Relaxed structures: P42/mnm MoO2(100) on Pmmn RuB2(110)

5 cells of MoO2(100) on 3 of RuB2(110), with [01-1] along [1-10]; the film is strained by +4.3% and −4.7% in the plane and −0.2% along its normal. The learned potential PET-MAD placed the film on the substrate, for up to three pairs of terminations. DFT then relaxed up to 6 Å on each side of the interface, with the rest of the substrate held and the rest of the film rigid, and the same atoms of each slab alone.

The interface (60 B, 25 Mo, 50 O and 30 Ru atoms), relaxed in r2SCAN+rVV10:
165
Lattice="0 5.4553 0 -12.1131 0 0 0 0 38.4" pbc="T T F"
B -9.51 1.454 7.341
B -5.473 1.454 7.341
B -1.435 1.454 7.341
B -10.674 4.181 7.341
B -6.637 4.181 7.341
B -2.599 4.181 7.341
Ru -11.493 0.614 7.733
Ru -7.456 0.614 7.733
Ru -3.418 0.614 7.733
Ru -8.689 3.344 7.733
Ru -4.652 3.344 7.733
Ru -0.614 3.344 7.733
B -10.668 2.57 8.003
B -6.63 2.57 8.003
B -2.592 2.57 8.003
B -9.513 5.298 7.998
B -5.475 5.298 7.998
B -1.438 5.298 7.998
B -10.65 0.214 9.627
B -6.612 0.214 9.627
B -2.575 0.214 9.627
B -9.536 2.943 9.627
B -5.498 2.943 9.627
B -1.461 2.943 9.627
Ru -11.497 2.172 10.14
Ru -7.459 2.172 10.14
Ru -3.421 2.172 10.14
Ru -8.689 4.9 10.141
Ru -4.651 4.9 10.141
Ru -0.613 4.9 10.141
B -9.543 1.389 10.581
B -5.505 1.389 10.581
B -1.467 1.389 10.581
B -10.643 4.117 10.58
B -6.606 4.117 10.58
B -2.568 4.117 10.58
B -10.65 1.726 12.058
B -6.613 1.726 12.058
B -2.575 1.726 12.058
B -9.538 4.454 12.058
B -5.5 4.454 12.058
B -1.463 4.454 12.058
Ru -8.694 0.954 12.534
Ru -4.656 0.954 12.534
Ru -0.618 0.954 12.534
Ru -11.495 3.682 12.534
Ru -7.457 3.682 12.534
Ru -3.42 3.682 12.534
B -10.65 0.182 13.009
B -6.613 0.182 13.009
B -2.575 0.182 13.009
B -9.538 2.91 13.009
B -5.5 2.91 13.009
B -1.463 2.91 13.009
B -9.533 0.52 14.499
B -5.504 0.52 14.496
B -1.482 0.535 14.491
B -2.578 3.246 14.501
B -10.642 3.269 14.5
B -6.591 3.257 14.483
Ru -8.682 2.482 14.926
Ru -0.634 2.453 14.928
Ru -7.456 5.169 14.948
Ru -4.632 2.486 15
Ru -11.496 5.229 14.955
Ru -3.432 5.198 14.955
B -10.658 1.708 15.43
B -6.595 1.704 15.412
B -1.481 4.447 15.412
B -2.565 1.704 15.501
B -9.54 4.444 15.502
B -5.496 4.431 15.485
B -9.566 2.087 16.887
B -1.464 2.039 17.032
B -5.471 2.086 17.029
B -6.641 4.768 16.966
B -2.555 4.775 16.982
B -10.566 4.849 17.111
Ru -7.527 1.372 17.168
Ru -0.515 4.071 17.168
Ru -11.529 1.279 17.341
Ru -3.422 1.259 17.438
Ru -8.667 3.986 17.434
Ru -4.614 4.041 17.432
B -5.695 0.499 17.925
B -10.675 3.221 17.866
B -6.628 3.181 17.874
B -1.431 0.393 17.955
B -2.408 3.22 18.038
B -9.459 0.641 18.067
O -11.283 2.728 19.084
O -6.344 0.562 19.212
O -9.134 1.244 19.295
O -2.039 3.483 19.366
O -4.28 4.635 19.428
Mo -0.193 4.416 19.869
Mo -7.396 2.195 20
Mo -4.662 1.035 20.131
Mo -9.557 3.153 20.096
Mo -2.581 5.31 20.131
O -10.444 4.794 20.845
O -5.564 2.654 20.933
O -0.688 0.478 20.989
O -7.912 3.777 21.012
O -3.027 1.56 21.103
O -0.644 3.255 21.43
O -7.933 0.959 21.532
O -10.353 2.077 21.48
O -5.43 0.023 21.577
O -3.125 4.232 21.647
Mo -9.696 0.475 22.432
Mo -0.01 1.604 22.426
Mo -2.252 2.676 22.501
Mo -4.941 3.78 22.471
Mo -7.127 4.878 22.493
O -11.371 0.033 23.493
O -1.681 1.106 23.54
O -4.086 2.266 23.5
O -6.559 3.269 23.53
O -8.971 4.422 23.486
O -6.508 0.565 23.921
O -8.978 1.649 23.869
O -11.371 2.767 23.869
O -1.64 3.846 23.913
O -4.135 4.929 23.918
Mo -4.814 1.033 24.908
Mo -7.236 2.124 24.908
Mo -9.659 3.215 24.908
Mo -12.082 4.306 24.908
Mo -2.391 5.397 24.908
O -0.693 0.37 26.01
O -3.115 1.461 26.01
O -5.538 2.552 26.01
O -7.96 3.643 26.01
O -10.383 4.734 26.01
O -7.983 0.93 26.308
O -10.406 2.022 26.308
O -0.715 3.112 26.308
O -3.138 4.204 26.308
O -5.561 5.295 26.308
Mo -9.681 0.483 27.32
Mo -12.103 1.574 27.32
Mo -2.413 2.665 27.32
Mo -4.835 3.756 27.32
Mo -7.258 4.847 27.32
O -11.361 0.078 28.508
O -1.67 1.169 28.508
O -4.093 2.26 28.508
O -6.516 3.351 28.508
O -8.938 4.442 28.508
O -6.524 0.536 28.86
O -8.947 1.627 28.86
O -11.37 2.718 28.86
O -1.679 3.809 28.86
O -4.102 4.9 28.86
Mo -4.796 1.048 29.726
Mo -7.219 2.139 29.726
Mo -9.642 3.23 29.726
Mo -12.064 4.321 29.726
Mo -2.374 5.412 29.726
O -3.529 0.644 31.089
O -5.951 1.735 31.089
O -8.374 2.826 31.089
O -10.796 3.917 31.089
O -1.106 5.008 31.089

The strained slab of P42/mnm MoO2(100) alone (25 Mo and 50 O atoms), relaxed in r2SCAN+rVV10:
75
Lattice="0 5.4553 0 -12.1131 0 0 0 0 25.6" pbc="T T F"
O -6.187 1.414 6.649
O -3.838 0.19 6.732
O -8.688 2.422 6.7
O -11.052 3.541 6.698
O -1.369 4.665 6.661
Mo -4.927 1.106 8.046
Mo -7.297 2.213 7.999
Mo -0.04 4.415 8.02
Mo -2.461 5.44 8.034
Mo -9.769 3.244 8.07
O -0.711 0.658 8.719
O -7.995 3.886 8.735
O -3.139 1.681 8.755
O -5.547 2.818 8.759
O -10.373 4.969 8.762
O -7.974 1.072 9.273
O -10.455 2.075 9.323
O -0.719 3.265 9.288
O -3.165 4.301 9.291
O -5.588 5.388 9.289
Mo -9.612 0.522 10.406
Mo -0.124 1.671 10.404
Mo -2.393 2.706 10.404
Mo -4.869 3.823 10.412
Mo -7.359 4.924 10.399
O -11.424 0.098 11.348
O -1.766 1.13 11.406
O -4.16 2.248 11.378
O -6.591 3.356 11.381
O -9.021 4.402 11.409
O -6.62 0.623 11.759
O -9.014 1.713 11.764
O -11.476 2.803 11.752
O -1.757 3.895 11.769
O -4.189 4.981 11.754
Mo -4.902 1.08 12.817
Mo -7.324 2.171 12.817
Mo -9.747 3.262 12.817
Mo -0.057 4.353 12.817
Mo -2.479 5.444 12.817
O -0.781 0.417 13.919
O -3.203 1.508 13.919
O -5.626 2.599 13.919
O -8.049 3.691 13.919
O -10.471 4.782 13.919
O -8.071 0.978 14.217
O -10.494 2.069 14.217
O -0.803 3.16 14.217
O -3.226 4.251 14.217
O -5.649 5.342 14.217
Mo -9.769 0.53 15.229
Mo -0.079 1.621 15.229
Mo -2.501 2.712 15.229
Mo -4.924 3.803 15.229
Mo -7.346 4.894 15.229
O -11.449 0.126 16.417
O -1.758 1.217 16.417
O -4.181 2.308 16.417
O -6.604 3.399 16.417
O -9.026 4.49 16.417
O -6.613 0.584 16.769
O -9.035 1.675 16.769
O -11.458 2.766 16.769
O -1.767 3.857 16.769
O -4.19 4.948 16.769
Mo -2.462 0.004 17.635
Mo -4.885 1.096 17.635
Mo -7.307 2.187 17.635
Mo -9.73 3.278 17.635
Mo -0.039 4.369 17.635
O -3.617 0.692 18.998
O -6.04 1.783 18.998
O -8.462 2.874 18.998
O -10.885 3.965 18.998
O -1.194 5.056 18.998
